Relaxed structures: amorphous Sb40As7S31Se22

A learned potential made each cell by melting and quenching, and DFT then relaxed it at 0 K.

A cell of the glass, with its volume free (As7S30Sb39Se21), relaxed in r2SCAN+rVV10:
97
Lattice="14.0641 0 0 0 14.0641 0 0 0 14.0641" pbc="T T T"
S 9.046 6.538 0.334
Se 0.275 1.322 0.358
As 5.084 1.711 0.376
Se 12.266 8.559 0.362
Sb 13.492 3.758 0.606
S 8.541 0.297 0.802
Sb 2.115 9.81 0.779
Sb 4.083 6.165 1.041
S 2.714 4.183 1.141
Sb 6.145 12.011 1.104
As 10.828 3.3 1.16
Sb 10.934 5.916 1.816
As 4.363 13.89 1.786
Se 8.885 9.89 2.156
As 4.859 10.023 2.403
Sb 7.346 2.394 2.473
Sb 6.886 8.259 2.547
Sb 0.295 0.493 2.878
S 11.867 0.376 3.02
Sb 14.005 8.33 3.34
Sb 3.15 3.062 3.403
Se 3.513 7.221 3.378
S 13.885 11.405 3.376
S 5.893 4.187 3.532
S 0.498 2.863 3.559
Sb 11.501 11.983 3.56
As 5.628 0.672 3.766
S 13.487 5.94 3.85
Se 9.592 6.051 4.027
Se 6.924 12.702 4.229
Se 2.884 12.533 4.38
S 11.941 8.907 4.495
Se 8.868 2.319 4.666
Sb 4.937 11.002 4.913
Sb 2.519 5.431 4.958
Se 6.848 8.185 5.218
Sb 11.707 6.624 5.529
Se 1.598 8.859 5.452
Sb 7.385 4.269 5.568
Sb 0.933 11.405 5.706
S 13.967 0.477 5.993
Sb 11.501 0.713 5.988
Sb 8.902 9.598 5.958
S 11.322 12.245 5.989
S 2.97 1.89 6.091
Sb 0.581 2.829 6.296
S 11.965 3.632 6.462
S 4.487 5.322 6.468
Se 6.344 2.287 7.151
Sb 7.68 13.069 7.372
S 5.194 13.243 7.371
S 9.905 8.016 7.549
S 7.554 10.644 7.746
Sb 0.269 7.146 7.76
Sb 4.014 3.324 7.882
S 13.254 9.345 7.939
Sb 4.148 8.243 7.968
S 9.087 4.584 8.24
Se 2.905 10.587 8.184
S 11.298 0.761 8.528
Sb 7.827 6.743 8.517
Sb 11.835 3.335 8.847
S 0.66 12.762 8.94
Se 0.368 2.511 9.144
As 4.54 12.054 9.184
Sb 2.76 0.05 9.349
Se 11.157 11.667 9.297
S 5.788 4.967 9.527
S 12.806 6.045 9.466
Sb 7.388 3.164 9.586
As 2.142 7.696 9.66
S 5.708 8.704 9.831
Sb 12.02 9.347 10.04
Se 7.779 13.451 9.986
Sb 13.338 0.264 10.123
Se 2.345 5.417 10.438
Sb 8.97 11.275 10.641
S 5.087 1.491 10.659
S 8.422 6.952 10.926
Se 0.176 9.94 11.31
Sb 0.053 5.977 11.597
Sb 6.031 6.955 11.594
S 2.002 0.168 11.711
S 10.39 1.497 11.834
S 13.424 3.691 12.168
Sb 3.394 2.184 12.291
Sb 3.841 10.059 12.493
Sb 10.14 3.821 12.683
Sb 7.089 0.957 12.826
S 10.085 11.869 12.812
Se 7.512 3.587 12.855
Se 4.779 12.405 12.915
Se 6.095 8.972 13.401
Sb 13.552 10.721 13.646
Sb 10.727 0.001 13.777
Se 2.104 7.384 13.865
Sb 9.663 8.903 13.91

A cell of the glass, with its volume free (As7S32Sb41Se23), relaxed in r2SCAN+rVV10:
103
Lattice="14.3038 0 0 0 14.3038 0 0 0 14.3038" pbc="T T T"
Se 7.675 5.262 0.139
As 9.628 2.293 0.179
S 4.621 6.894 0.21
S 0.94 1.138 0.284
Sb 8.437 10.839 0.408
Se 1.055 7 0.577
Sb 3.061 8.718 0.775
Sb 12.103 1.533 0.904
Se 5.912 1.842 0.951
S 2.727 12.302 1.029
As 13.329 3.898 1.114
Se 5.999 10.113 1.222
Se 11.533 9.031 1.315
As 11.298 5.243 1.402
S 8.318 13.05 1.351
Sb 12.977 11.186 1.626
Sb 5.062 12.522 1.834
Sb 8.106 3.215 2.331
Sb 2.501 3.073 2.422
S 9.029 7.332 2.646
Sb 12.667 7.16 2.741
S 3.349 8.46 3.232
Sb 6.683 7.086 3.4
Sb 0.746 13.998 3.508
Sb 14.187 3.653 3.654
Sb 9.798 13.818 3.749
Se 10.41 3.334 3.807
Sb 9.032 9.885 3.781
Se 11.844 12.065 3.785
Se 3.008 1.001 3.924
S 3.691 4.75 3.874
Sb 1.978 6.543 3.959
Se 7.364 1.293 4.094
S 13.455 1.408 4.243
Se 4.46 11.718 4.214
Sb 10.53 6.734 4.715
S 6.961 9.03 4.863
As 1.528 10.912 4.968
Se 7.532 5.29 5.129
S 14.149 9.347 5.137
S 8.468 12.114 5.113
S 10.586 9.09 5.494
S 0.678 12.893 5.728
Sb 9.042 2.417 5.827
Sb 6.143 13.007 5.777
S 10.435 0.368 6.067
S 2.559 6.914 6.308
S 13.241 6.376 6.441
Sb 2.541 2.909 6.633
S 4.975 3.197 6.729
Sb 4.534 9.383 6.878
S 2.351 10.581 7.054
Sb 6.047 5.901 7.192
Sb 0.547 8.179 7.189
As 12.12 2.969 7.299
Sb 11.943 12.487 7.431
S 5.804 11.42 7.652
Se 13.784 1.272 7.767
S 10.295 5.381 7.81
Se 7.284 0.585 8.065
S 7.576 7.746 8.145
Se 2.977 0.783 8.214
Se 9.792 11.385 8.477
S 1.719 4.25 8.635
Sb 12.635 5.247 8.581
S 13.306 10.639 8.635
S 7.259 4.336 8.652
Sb 5.303 2.005 9.023
Sb 11.279 9.319 8.968
Sb 10.511 1.803 9.246
Se 3.739 8.704 9.345
As 12.504 14.269 9.382
Sb 8.7 6.144 9.57
Sb 4.112 6.162 9.915
Sb 1.399 2.249 10.063
Sb 7.605 13.027 10.069
Sb 3.54 12.203 10.425
Se 0.469 7.133 10.858
Se 5.303 14.059 11.088
S 11.492 2.957 11.194
Sb 5.989 9.904 11.208
S 9.361 14.214 11.344
S 6.158 6.12 11.383
S 3.365 2.738 11.611
Se 11.275 9.354 11.621
Se 1.553 13.449 11.625
Se 7.13 2.512 11.734
Sb 12.811 11.478 11.934
As 2.536 6.776 12.018
S 0.006 3.86 12.061
S 7.825 11.252 12.315
S 4.042 10.835 12.373
Sb 9.493 4.206 12.527
Sb 13.453 1.527 12.638
Sb 13.583 8.012 13.065
S 0.318 10.292 13.1
Sb 2.183 4.3 13.165
Sb 6.518 7.79 13.216
Sb 7.826 0.502 13.421
Se 11.248 5.976 13.416
Sb 5.705 3.772 13.505
Sb 2.902 14.247 13.731
Se 11.546 12.351 14.082

A cell of the glass, with its volume free (As7S30Sb39Se21), relaxed in r2SCAN+rVV10:
97
Lattice="14.0721 0 0 0 14.0721 0 0 0 14.0721" pbc="T T T"
Sb 13.005 6.006 0.132
Se 10.868 12.012 0.08
S 1.309 5.498 0.343
S 7.076 7.998 0.272
Se 7.573 4.248 0.363
S 3.937 3.543 0.521
Sb 8.353 0.817 0.626
S 2.434 9.422 0.7
Sb 12.316 9.84 0.696
Sb 8.924 6.466 0.851
Sb 4.633 10.5 0.968
Sb 4.908 0.023 1.225
S 0.349 0.476 1.324
As 10.343 13.555 1.865
Sb 12.112 1.592 2.136
S 10.739 8.937 2.412
Se 7.622 11.273 2.587
S 3.918 12.292 2.601
Se 4.12 6.751 2.671
S 9.675 2.725 2.789
Sb 2.755 4.479 2.751
Se 0.198 7.634 2.763
S 13.714 11.239 2.827
S 6.632 0.699 2.887
As 6.25 9.23 2.934
Sb 1.666 9.787 3.028
S 8.507 6.626 3.305
Sb 11.208 5.326 3.358
Sb 0.619 13.461 3.468
Sb 6.839 4.781 3.643
S 13.422 4.135 3.687
S 4.376 2.926 3.85
Sb 9.906 11.337 3.959
Sb 12.187 7.985 4.272
Se 12.498 0.434 4.444
Sb 6.358 13.026 4.723
As 8.71 3.031 4.802
S 5.207 9.657 4.882
Sb 4.215 7.359 5.237
Se 8.896 13.485 5.267
S 2.231 5.217 5.508
Se 10.292 4.649 5.689
Se 8.956 9.611 5.749
S 1.785 1.649 5.841
S 6.089 5.808 5.814
Sb 13.891 5.11 5.889
S 0.947 9.409 5.873
Sb 3.705 3.174 6.193
Se 5.89 1.16 6.253
Se 11.906 11.953 6.737
Sb 2.605 10.74 7.181
Sb 0.231 2.593 7.443
Sb 8.922 11.635 7.45
Sb 13.268 9.565 7.631
S 6.239 11.835 7.663
Sb 10.597 1.357 7.813
S 10.641 6.692 8.174
Se 7.732 4.06 8.322
Sb 8.467 7.808 8.3
S 3.763 8.896 8.347
Sb 12.838 13.65 8.433
Sb 5.73 0 8.547
Se 0.305 7.237 8.725
S 3.22 13.66 8.773
S 2.082 3.39 8.879
S 0.789 11.038 8.877
S 8.854 0.143 9.095
S 11.165 2.946 9.582
Sb 5.757 5.208 9.569
Se 9.264 9.865 9.631
As 11.472 6.188 10.182
Sb 2.056 8.453 10.156
Sb 8.87 3.203 10.537
S 11.835 12.521 10.551
Sb 0.998 4.778 10.678
As 7.686 6.882 10.722
Sb 4.441 11.306 10.846
Se 0.32 1.144 10.894
Sb 12.085 8.681 10.918
Sb 2.884 0.735 10.957
Se 3.125 6.219 11.059
Sb 9.433 13.058 11.252
S 5.606 3.625 11.437
As 9.555 5.619 11.64
Se 6.059 13.274 11.759
S 5.013 9.251 12.078
Sb 7.546 9.227 12.227
Se 13.995 7.774 12.477
S 0.482 11.603 12.495
Se 10.054 1.081 12.573
Sb 13.09 13.572 12.607
Sb 2.719 12.582 12.85
Se 12.614 3.737 13.02
Se 10.544 8.802 13.021
Sb 1.212 3.294 13.217
Sb 5.34 5.179 13.42
As 6.832 12.624 13.994

A cell of the glass, with its volume free (As7S32Sb41Se23), relaxed in r2SCAN+rVV10:
103
Lattice="14.4786 0 0 0 14.4786 0 0 0 14.4786" pbc="T T T"
S 11.405 0.942 0.723
Se 3.624 8.371 0.658
Se 8.552 13.115 0.82
As 5.688 2.563 0.871
As 8.15 2.813 1.141
S 4.097 13.359 1.075
Sb 5.734 5.222 1.244
Se 2.265 2.166 1.28
Sb 14.198 2.894 1.365
Se 13.511 7.799 1.371
S 11.406 4.494 1.463
S 0.955 11.252 1.532
Se 12.041 11.657 1.58
Sb 9.475 9.48 1.706
Sb 2.031 6.644 1.868
Se 6.92 8.928 1.85
Sb 10.358 13.387 2.65
As 7.998 4.709 2.728
Sb 2.961 10.596 2.804
S 3.959 5.246 2.917
Sb 6.543 11.32 2.877
Sb 4.931 2.229 3.417
Sb 14 11.821 3.435
S 14.28 14.281 3.403
Se 0.192 4.355 3.52
Se 10.358 7.839 3.525
Sb 12.096 4.832 3.84
S 6.003 0.015 3.88
Se 2.089 8.354 3.909
Sb 2.215 14.221 4.014
S 11.381 2.51 4.141
Se 8.839 11.628 4.1
Sb 8.191 1.069 4.207
As 7.032 3.469 4.6
Sb 5.236 7.987 4.803
S 2.129 11.857 4.818
S 13.412 8.287 5.099
Se 5.43 10.583 5.118
Sb 11.326 9.554 5.162
S 7.46 7.234 5.631
S 11.832 14.101 6.229
Sb 11.471 2.118 6.644
Sb 0.461 9.343 6.711
Se 8.294 0.693 6.798
Sb 2.145 0.174 6.948
S 13.962 2.046 6.932
S 13.594 11.407 7.046
Sb 9.776 13.065 6.986
S 4.193 8.28 7.082
Sb 5.245 2.076 7.174
S 2.814 2.537 7.176
Sb 7.759 9.003 7.234
Se 4.607 13.899 7.237
Se 12.139 5.068 7.348
Sb 3.175 6.052 7.344
Se 10.34 8.277 7.306
S 5.309 4.876 7.473
As 14.402 4.174 7.649
S 14.026 8.03 8.616
Se 2.509 11.332 8.589
Se 8.951 3.969 8.866
Sb 0.24 12.552 8.956
S 7.59 7.741 9.345
Sb 11.429 9.842 9.378
S 5.841 2.158 9.593
As 8.961 11.061 9.603
Se 9.845 13.304 9.591
Se 11.459 1.851 9.732
S 2.811 6.511 9.76
Sb 11.514 4.493 9.907
Sb 5.901 4.66 10.026
As 14.385 4.048 10.14
Sb 4.195 12.702 10.123
Sb 14.011 1.452 10.313
Sb 0.983 8.994 10.381
Se 2.579 0.195 10.492
Sb 6.122 9.256 10.578
Sb 8.63 2.195 10.672
Sb 3.131 4.279 10.925
S 11.152 8.048 11.012
Se 13.84 11.056 11.033
Se 7.99 10.749 11.746
S 6.863 3.31 12.248
Se 0.14 7.35 12.214
S 3.455 11.475 12.307
S 10.3 3.244 12.448
S 6.031 7.686 12.419
S 11.336 13.345 12.422
S 5.889 14.192 12.409
Sb 3.997 1.288 12.495
Sb 3.548 7.709 12.625
S 14.083 1.494 12.796
Sb 11.048 9.572 12.936
S 3.442 5.324 13.159
Sb 9.663 0.311 13.574
Sb 8.543 4.554 13.555
Sb 13.911 9.326 13.788
Sb 5.293 12.181 13.754
Sb 13.088 13.983 14.001
S 0.152 4.637 14.197
Sb 12.526 5.935 14.291
S 9.94 7.862 14.347
Sb 2.207 14.441 14.337

A cell of the glass, with its volume free (As7S30Sb39Se21), relaxed in r2SCAN+rVV10:
97
Lattice="14.0989 0 0 0 14.0989 0 0 0 14.0989" pbc="T T T"
Sb 12.977 3.034 0.295
S 4.423 4.297 0.251
Sb 7.048 6.634 0.335
Sb 7.379 2.192 0.391
S 9.448 0.895 0.523
S 3.321 11.604 0.786
Se 8.847 4.468 0.865
Sb 11.368 12.23 0.955
Sb 5.358 12.942 1.142
As 3.759 0.979 1.317
Se 3.316 7.772 1.41
Se 8.997 11.617 1.84
Sb 0.825 8.55 2.011
Sb 1.908 13.221 2.007
S 12.331 10.564 2.429
Sb 10.926 6.519 2.603
Sb 5.212 4.389 2.821
S 1.161 5.194 2.799
Se 7.011 1.12 2.927
S 11.658 4.191 2.877
Se 0.379 1.924 3.367
As 4.752 1.802 3.465
Sb 10.033 10.014 3.62
S 1.554 10.251 3.646
Sb 3.99 9.811 3.764
Sb 12.451 0.401 3.94
Se 8.626 6.491 3.909
S 7.225 9.762 3.869
Sb 8.055 3.886 4.092
Sb 3.014 5.952 4.243
S 4.397 12.198 4.322
Sb 13.632 4.212 4.431
Se 12.441 7.298 4.607
Sb 6.811 11.893 4.843
S 11.281 2.088 5.334
S 10.539 11.861 5.291
Se 13.999 13.418 5.748
S 2.323 4.464 6.145
Se 1.192 8.074 6.31
Sb 10.821 6.293 6.45
Sb 5.487 4.031 6.614
Sb 3.456 9.443 6.637
Se 8.08 3.69 6.728
S 8.827 14.093 6.744
Sb 7.38 8.221 6.763
Se 9.95 8.751 6.825
Sb 13.03 11.201 6.818
Se 4.709 1.575 7.219
S 4.429 7.229 7.167
Se 6.377 10.594 7.23
Sb 11.882 1 7.482
Sb 9.33 11.805 7.645
S 13.708 2.684 7.906
Sb 2.192 6.276 7.872
As 13.041 6.334 8.049
Se 1.199 11.597 8.319
Sb 1.373 1.187 8.635
Sb 8.014 1.31 8.627
Se 11.659 12.036 8.881
S 5.329 4.68 9.097
As 12.316 8.458 9.052
Se 10.352 2.291 9.205
Se 9.15 6.02 9.31
Sb 4.774 2.421 9.734
Sb 7.089 7.709 9.678
Sb 4.364 11.928 9.652
S 2.366 2.996 9.963
As 12.161 5.057 9.96
S 4.478 9.502 10.006
Se 8.303 13.129 10.211
S 8.611 9.472 10.446
As 10.901 7.106 10.614
S 0.089 0.435 10.735
Sb 0.448 11.933 10.737
Sb 0.036 8.524 10.979
As 6.441 12.212 11.439
Sb 0.125 5.644 11.549
S 2.781 12.217 11.544
S 8.215 2.517 11.771
S 3.737 6.79 11.811
Sb 10.147 0.961 12.192
S 11.785 2.771 12.243
S 6.911 5.606 12.2
Sb 9.225 4.784 12.265
Sb 3.78 9.15 12.388
Sb 1.902 0.969 12.559
S 11.394 11.055 12.806
Se 5.674 14.042 12.777
Sb 8.292 9.96 12.884
S 1.117 3.113 13.361
Sb 12.581 8.968 13.397
S 6.029 9.118 13.609
Se 12.879 5.636 13.813
Sb 2.63 5.807 13.854
S 9.176 7.865 13.955
S 0.678 9.92 14.07
Se 0.266 13.724 14.088

A cell of the glass, with its volume free (As7S32Sb41Se23), relaxed in r2SCAN+rVV10:
103
Lattice="14.2866 0 0 0 14.2866 0 0 0 14.2866" pbc="T T T"
Sb 8.078 1.471 0.172
Se 3.422 6.862 0.159
S 11.932 4.03 0.756
Sb 5.957 11.798 0.993
Se 0.552 13.009 0.964
S 7.954 3.735 1.163
As 0.927 5.172 1.315
Sb 2.908 14.203 1.336
As 14.048 7.373 1.614
S 10.157 1.028 1.742
Sb 6.552 7.329 1.915
Se 5.959 0.77 1.989
As 9.15 8.271 1.98
Sb 4.561 2.975 2.143
S 10.138 6.25 2.083
Se 2.975 10.245 2.088
Sb 11.022 12.701 2.096
S 8.207 11.312 2.157
Se 12.264 10.197 2.254
Sb 2.878 6.05 2.933
Sb 13.489 14.098 2.885
S 2.546 1.815 2.983
Sb 13.778 3.986 3.27
Sb 1.348 8.577 3.396
Sb 2.891 12.339 3.625
S 6.881 5.615 3.696
Sb 12.72 6.665 3.859
Se 5.686 8.872 3.862
Se 9.371 8.483 4.381
S 5.258 12.343 4.387
Sb 7.619 2.908 4.494
Sb 8.129 10.811 4.565
Se 9.946 4.05 4.692
S 13.881 12.385 4.72
Sb 12.227 10.369 4.771
Se 1.595 4.481 4.911
S 8.02 0.484 5.134
S 11.339 0.772 5.077
S 10.364 11.955 5.094
Sb 5.59 0.318 5.292
Sb 6.709 7.154 5.587
Sb 0.502 6.63 6.005
As 11.457 2.793 6.059
Se 4.178 6.476 6.289
Se 2.339 10.173 6.379
Se 0.478 1.198 6.552
S 6.995 3.909 6.82
Sb 12.704 13.767 6.76
Sb 4.518 4 7.066
S 5.952 9.869 7.065
S 13.113 5.312 7.271
Sb 2.678 12.537 7.641
As 9.763 2.094 7.764
Se 5.712 13.978 7.86
As 7.873 12.952 8.066
Se 13.18 8.704 8.195
Sb 3.862 9.072 8.174
S 9.132 9.273 8.163
Sb 9.38 6.246 8.305
As 1.41 2.271 8.479
Se 0.315 12.354 8.683
S 11.43 0.958 8.786
S 11.026 11.959 8.76
S 6.945 6.321 9.034
Sb 7.16 10.457 9.13
S 1.679 6.322 9.17
Se 10.003 3.922 9.345
S 4.382 4.143 9.544
Sb 13.536 6.411 9.467
Sb 0.68 9.982 9.74
Se 3.777 11.319 9.689
Se 2.744 0.718 9.752
Sb 10.878 9.738 9.973
S 8.225 14.142 9.958
Sb 13.551 2.742 10.083
Sb 6.751 3.852 10.217
Sb 10.537 13.473 10.589
Se 10.01 6.842 10.771
S 13.436 0.575 11.212
S 4.355 8.066 11.214
Sb 7.366 7.364 11.261
S 9.241 10.99 11.438
S 13.57 11.025 11.504
Sb 2.547 6.234 11.587
Sb 1.386 14.06 11.808
S 0.531 7.814 11.853
Sb 5.711 13.404 11.918
Se 0.429 3.949 12.08
S 6.782 5.208 12.298
Se 5.839 1.882 12.363
Se 9.967 2.31 12.472
Se 11.585 8.486 13.267
S 3.962 12.506 13.293
Sb 3.785 9.195 13.384
Sb 4.012 3.398 13.537
Sb 13.953 9.526 13.471
Sb 1.481 2.059 13.627
S 7.471 12.8 13.555
Sb 9.947 10.468 13.781
S 11.502 12.382 13.924
S 6.133 9.547 14.134
Sb 11.746 1.694 14.239
Sb 9.763 4.965 14.249
